Relaxed structures: P6/mmm LaZn5(11-21) on Pm-3m MgAu(110)

2 cells of LaZn5(11-21) on 6 of MgAu(110), with [1-100] along [1-10]; the film is strained by −1.8% and −2.0% in the plane and +1.6% along its normal. The learned potential PET-MAD placed the film on the substrate, for up to three pairs of terminations. DFT then relaxed up to 6 Å on each side of the interface, with the rest of the substrate held and the rest of the film rigid, and the same atoms of each slab alone.

The interface (30 Au, 12 La, 30 Mg and 60 Zn atoms), relaxed in r2SCAN+rVV10:
132
Lattice="0 9.2018 0 -9.7599 0 0 0 0 38.4" pbc="T T F"
Mg -6.507 0 7.403
Mg -3.254 0 7.403
Mg 0 0 7.403
Mg -6.507 4.601 7.403
Mg -3.254 4.601 7.403
Mg 0 4.601 7.403
Au -8.133 2.298 7.566
Au -4.88 2.298 7.566
Au -1.626 2.298 7.566
Au -8.133 6.899 7.566
Au -4.88 6.899 7.566
Au -1.626 6.899 7.566
Au -8.136 -0.001 9.759
Au -4.883 -0.001 9.759
Au -1.63 -0.001 9.759
Mg -6.508 2.301 9.762
Mg -3.255 2.301 9.762
Mg -0.002 2.301 9.762
Au -8.136 4.6 9.759
Au -4.883 4.6 9.759
Au -1.63 4.6 9.759
Mg -6.508 6.902 9.762
Mg -3.255 6.902 9.762
Mg -0.002 6.902 9.762
Mg -6.507 0 12.054
Mg -3.253 0 12.054
Mg 0 0 12.054
Au -8.133 2.3 12.054
Au -4.88 2.3 12.054
Au -1.627 2.3 12.054
Mg -6.507 4.601 12.054
Mg -3.253 4.601 12.054
Mg 0 4.601 12.054
Au -8.133 6.901 12.054
Au -4.88 6.901 12.054
Au -1.627 6.901 12.054
Mg -9.71 2.297 14.2
Mg -3.355 2.297 14.29
Mg -3.192 6.898 14.295
Mg -0.013 6.898 14.349
Au -1.613 0.013 14.384
Mg -6.421 2.297 14.359
Au -8.136 4.601 14.427
Au -4.893 4.64 14.405
Au -1.612 4.581 14.383
Mg -6.552 6.898 14.396
Au -8.137 9.194 14.427
Au -4.892 9.156 14.405
Au -1.598 2.298 16.25
Au -8.145 2.297 16.41
Au -4.709 6.898 16.504
Au -1.685 6.899 16.618
Mg -3.313 0.15 16.738
Mg -3.312 4.445 16.736
Au -8.287 6.898 16.658
Mg -6.518 0.03 16.764
Mg -0.052 0.028 16.819
Mg -6.518 4.564 16.764
Mg -0.053 4.567 16.819
Au -5.246 2.296 17.995
Zn -6.281 6.896 18.524
Zn -1.401 2.294 18.72
Zn -8.308 5.515 19.093
Zn -8.307 8.279 19.094
La -3.261 6.895 19.424
Zn -3.339 0.867 19.454
La -8.146 2.296 19.46
Zn -3.339 3.722 19.451
Zn -5.746 4.632 19.51
Zn -5.746 9.161 19.51
Zn -0.849 0.021 19.567
Zn -0.849 4.568 19.567
Zn -0.079 6.897 20.667
Zn -4.978 2.296 20.786
Zn -9.129 4.605 21.747
La -6.762 6.896 21.701
Zn -9.13 9.189 21.748
Zn -6.726 0.784 21.813
La -1.847 2.296 21.849
Zn -6.725 3.808 21.813
Zn -4.276 4.625 21.766
Zn -1.841 5.405 21.782
Zn -1.841 8.388 21.782
Zn -4.277 9.168 21.766
Zn -8.44 2.296 22.91
Zn -3.578 6.897 22.891
Zn -0.386 0.78 24.09
La -5.267 2.296 24.087
Zn -0.388 3.811 24.087
Zn -7.707 4.598 24.088
Zn -2.828 4.598 24.089
Zn -5.266 5.381 24.09
La -0.387 6.897 24.087
Zn -5.268 8.412 24.087
Zn -7.708 9.199 24.089
Zn -2.828 9.199 24.088
Zn -2.11 2.296 25.242
Zn -6.99 6.897 25.242
La -8.743 2.298 26.349
La -3.863 6.899 26.349
Zn -3.831 0.771 26.371
Zn -3.832 3.82 26.37
Zn -6.278 4.598 26.363
Zn -1.403 4.595 26.359
Zn -8.711 5.372 26.371
Zn -8.712 8.421 26.37
Zn -6.283 9.196 26.359
Zn -1.398 9.199 26.363
Zn -5.56 2.297 27.494
Zn -0.68 6.898 27.494
Zn -4.88 0.029 28.649
Zn -7.302 0.816 28.617
Zn -7.303 3.779 28.617
Zn 0 4.63 28.649
Zn -2.422 5.417 28.617
Zn -2.423 8.38 28.617
La -2.393 2.297 28.659
Zn -4.879 4.563 28.651
La -7.272 6.898 28.659
Zn 0.001 9.164 28.651
Zn -9.04 2.297 29.848
Zn -4.16 6.898 29.848
Zn -3.456 0.046 30.864
La -5.837 2.297 30.944
Zn -3.457 4.545 30.867
Zn -8.336 4.647 30.864
La -0.957 6.898 30.944
Zn -8.337 9.145 30.867
Zn -1.032 0.85 31.041
Zn -1.033 3.74 31.042
Zn -5.911 5.451 31.041
Zn -5.913 8.34 31.042

The strained slab of P6/mmm LaZn5(11-21) alone (12 La and 60 Zn atoms), relaxed in r2SCAN+rVV10:
72
Lattice="0 9.2018 0 -9.7599 0 0 0 0 25.6" pbc="T T F"
Zn -1.402 2.295 6.64
Zn -6.282 6.896 6.64
Zn -3.339 0.824 7.291
La -8.077 2.295 7.304
Zn -3.339 3.766 7.291
Zn -8.219 5.425 7.291
La -3.197 6.896 7.304
Zn -8.219 8.367 7.291
Zn -0.805 0.047 7.412
Zn -0.805 4.544 7.412
Zn -5.685 4.648 7.412
Zn -5.685 9.145 7.412
Zn -5.038 2.295 8.458
Zn -0.158 6.896 8.458
Zn -9.19 0.066 9.656
Zn -6.742 0.776 9.657
Zn -6.742 3.816 9.657
Zn -9.19 4.526 9.655
Zn -4.31 4.667 9.656
Zn -1.862 5.377 9.657
Zn -1.862 8.416 9.657
Zn -4.31 9.127 9.655
La -1.922 2.295 9.755
La -6.802 6.896 9.755
Zn -8.436 2.296 10.818
Zn -3.556 6.897 10.818
Zn -0.415 0.78 11.985
La -5.297 2.296 11.982
Zn -0.417 3.812 11.982
Zn -7.737 4.598 11.983
Zn -2.858 4.598 11.984
Zn -5.295 5.381 11.985
La -0.417 6.897 11.982
Zn -5.297 8.412 11.982
Zn -7.738 9.199 11.984
Zn -2.857 9.199 11.983
Zn -2.14 2.297 13.137
Zn -7.02 6.898 13.137
La -8.772 2.299 14.244
La -3.892 6.899 14.244
Zn -3.861 0.771 14.266
Zn -3.862 3.821 14.265
Zn -6.307 4.598 14.257
Zn -1.433 4.596 14.254
Zn -8.741 5.372 14.266
Zn -8.742 8.422 14.265
Zn -6.312 9.196 14.254
Zn -1.427 9.199 14.257
Zn -5.589 2.297 15.388
Zn -0.709 6.898 15.388
Zn -4.909 0.03 16.544
Zn -7.332 0.816 16.512
Zn -7.333 3.779 16.512
Zn -4.909 4.564 16.546
Zn -0.029 4.631 16.544
Zn -2.452 5.417 16.512
Zn -2.453 8.38 16.512
Zn -0.029 9.164 16.546
La -2.422 2.297 16.554
La -7.302 6.898 16.554
Zn -9.069 2.297 17.743
Zn -4.19 6.898 17.743
Zn -3.486 0.046 18.759
La -5.867 2.297 18.839
Zn -3.487 4.545 18.762
Zn -8.366 4.647 18.759
La -0.987 6.898 18.839
Zn -8.367 9.146 18.762
Zn -1.061 0.85 18.936
Zn -1.063 3.74 18.936
Zn -5.941 5.451 18.936
Zn -5.943 8.341 18.936

The interface (30 Au, 12 La, 30 Mg and 60 Zn atoms), relaxed in r2SCAN+rVV10:
132
Lattice="0 9.2018 0 -9.7599 0 0 0 0 38.4" pbc="T T F"
Mg -6.507 0 7.216
Mg -3.254 0 7.216
Mg 0 0 7.216
Mg -6.507 4.601 7.216
Mg -3.254 4.601 7.216
Mg 0 4.601 7.216
Au -8.133 2.298 7.379
Au -4.88 2.298 7.379
Au -1.626 2.298 7.379
Au -8.133 6.899 7.379
Au -4.88 6.899 7.379
Au -1.626 6.899 7.379
Au -8.136 -0.001 9.572
Au -4.883 -0.001 9.572
Au -1.63 -0.001 9.572
Mg -6.508 2.301 9.575
Mg -3.255 2.301 9.575
Mg -0.002 2.301 9.575
Au -8.136 4.6 9.572
Au -4.883 4.6 9.572
Au -1.63 4.6 9.572
Mg -6.508 6.902 9.575
Mg -3.255 6.902 9.575
Mg -0.002 6.902 9.575
Mg -6.507 0 11.867
Mg -3.253 0 11.867
Mg 0 0 11.867
Au -8.133 2.3 11.867
Au -4.88 2.3 11.867
Au -1.627 2.3 11.867
Mg -6.507 4.601 11.867
Mg -3.253 4.601 11.867
Mg 0 4.601 11.867
Au -8.133 6.901 11.867
Au -4.88 6.901 11.867
Au -1.627 6.901 11.867
Au -1.613 0.011 14.122
Mg -6.418 2.303 14.083
Mg -0.025 2.303 14.133
Au -1.612 4.596 14.122
Mg -6.606 6.904 14.112
Mg -3.187 6.904 14.131
Au -8.124 0.018 14.186
Mg -3.199 2.304 14.228
Au -8.124 4.589 14.186
Au -4.885 4.625 14.166
Au -4.884 9.184 14.166
Mg -0.049 6.904 14.284
Au -8.018 2.304 16.212
Au -4.933 6.905 16.173
Au -4.843 2.305 16.383
Mg -3.147 4.739 16.422
Mg -3.147 9.072 16.422
Mg -0.1 0.178 16.452
Mg -0.101 4.431 16.452
Au -8.185 6.906 16.47
Mg -6.496 4.627 16.59
Mg -6.495 9.184 16.589
Au -1.407 6.906 17.391
Au -2.027 2.305 17.747
Zn -4.297 0.975 18.685
Zn -4.298 3.637 18.686
Zn -8.797 5.599 18.751
Zn -8.796 8.213 18.751
Zn -1.611 4.635 18.93
Zn -1.611 9.178 18.93
La -8.877 2.306 19.096
La -4.182 6.907 19.074
Zn -6.505 4.662 19.317
Zn -6.505 9.151 19.317
Zn -0.781 6.907 20.188
Zn -5.659 2.306 20.419
La -2.607 2.306 21.183
Zn -0.11 4.616 21.246
Zn -0.111 9.198 21.246
Zn -2.535 5.422 21.292
Zn -2.535 8.391 21.292
Zn -4.964 0.002 21.354
Zn -4.964 4.61 21.354
La -7.528 6.907 21.421
Zn -7.451 0.817 21.465
Zn -7.451 3.794 21.465
Zn -9.236 2.306 22.439
Zn -4.281 6.907 22.488
Zn -3.554 0.004 23.609
Zn -1.164 0.807 23.573
Zn -1.164 3.805 23.573
Zn -3.554 4.608 23.609
Zn -6.012 5.372 23.646
Zn -6.012 8.441 23.646
Zn -8.474 0.006 23.657
La -5.993 2.306 23.7
Zn -8.474 4.606 23.657
La -1.114 6.907 23.661
Zn -2.861 2.306 24.774
Zn -7.741 6.907 24.774
Zn -7.02 0.007 25.929
Zn -2.14 0.007 25.929
Zn -4.578 0.79 25.931
La -9.46 2.306 25.927
Zn -4.58 3.821 25.928
Zn -7.02 4.608 25.929
Zn -2.14 4.608 25.929
Zn -9.458 5.391 25.931
La -4.58 6.907 25.927
Zn -9.46 8.422 25.928
Zn -6.31 2.307 27.073
Zn -1.43 6.908 27.073
La -3.108 2.308 28.136
La -7.988 6.909 28.136
Zn -5.601 0.04 28.214
Zn -8.031 0.799 28.222
Zn -8.032 3.814 28.221
Zn -5.601 4.572 28.215
Zn -0.721 4.64 28.214
Zn -3.151 5.4 28.222
Zn -3.152 8.415 28.221
Zn -0.721 9.173 28.215
Zn 0 2.306 29.387
Zn -4.88 6.907 29.387
Zn -4.217 0.036 30.486
Zn -9.097 4.637 30.486
Zn -4.214 4.574 30.488
Zn -9.094 9.175 30.488
Zn -1.688 0.808 30.578
La -6.629 2.307 30.557
Zn -1.689 3.802 30.577
Zn -6.568 5.409 30.578
La -1.749 6.908 30.557
Zn -6.569 8.403 30.577
Zn -3.607 2.306 31.246
Zn -8.487 6.907 31.246

The strained slab of P6/mmm LaZn5(11-21) alone (12 La and 60 Zn atoms), relaxed in r2SCAN+rVV10:
72
Lattice="0 9.2018 0 -9.7599 0 0 0 0 25.6" pbc="T T F"
Zn -4.021 0.891 6.602
Zn -4.021 3.721 6.6
Zn -8.9 5.494 6.6
Zn -8.901 8.324 6.601
Zn -6.46 0 6.797
Zn -1.58 0.015 6.797
La -8.925 2.308 6.756
Zn -6.46 4.615 6.798
Zn -1.581 4.601 6.797
La -4.045 6.907 6.755
Zn -5.753 2.308 7.831
Zn -0.873 6.909 7.831
Zn -0.136 0.045 9.022
La -2.598 2.308 9.008
Zn -5.015 4.646 9.021
Zn -0.135 4.572 9.021
La -7.478 6.909 9.008
Zn -5.015 9.173 9.022
Zn -7.463 0.816 9.055
Zn -7.462 3.801 9.055
Zn -2.582 5.417 9.055
Zn -2.583 8.401 9.053
Zn -9.191 2.309 10.182
Zn -4.311 6.909 10.182
Zn -3.582 0.023 11.326
Zn -1.147 0.786 11.33
La -5.993 2.309 11.337
Zn -1.147 3.833 11.329
Zn -8.462 4.624 11.326
Zn -3.582 4.595 11.326
Zn -6.027 5.386 11.329
La -1.113 6.91 11.337
Zn -6.027 8.433 11.329
Zn -8.462 9.196 11.326
Zn -2.862 2.31 12.476
Zn -7.742 6.911 12.476
Zn -7.02 0.011 13.63
Zn -2.141 0.011 13.631
Zn -4.578 0.794 13.632
La -9.46 2.31 13.629
Zn -4.58 3.825 13.629
Zn -7.021 4.612 13.631
Zn -2.14 4.612 13.63
Zn -9.458 5.395 13.632
La -4.58 6.911 13.629
Zn -9.46 8.426 13.629
Zn -6.311 2.311 14.775
Zn -1.431 6.912 14.775
La -3.108 2.312 15.837
La -7.989 6.913 15.837
Zn -5.601 0.043 15.915
Zn -8.031 0.803 15.924
Zn -8.032 3.819 15.922
Zn -5.601 4.577 15.917
Zn -0.722 4.644 15.915
Zn -3.152 5.404 15.924
Zn -3.152 8.419 15.922
Zn -0.722 9.177 15.917
Zn 0 2.31 17.089
Zn -4.88 6.91 17.089
Zn -4.217 0.04 18.187
Zn -9.097 4.641 18.187
Zn -4.215 4.578 18.19
Zn -9.095 9.179 18.19
Zn -1.688 0.812 18.279
La -6.629 2.311 18.259
Zn -1.69 3.806 18.278
Zn -6.568 5.413 18.279
La -1.749 6.912 18.259
Zn -6.57 8.407 18.278
Zn -3.607 2.31 18.948
Zn -8.487 6.911 18.948
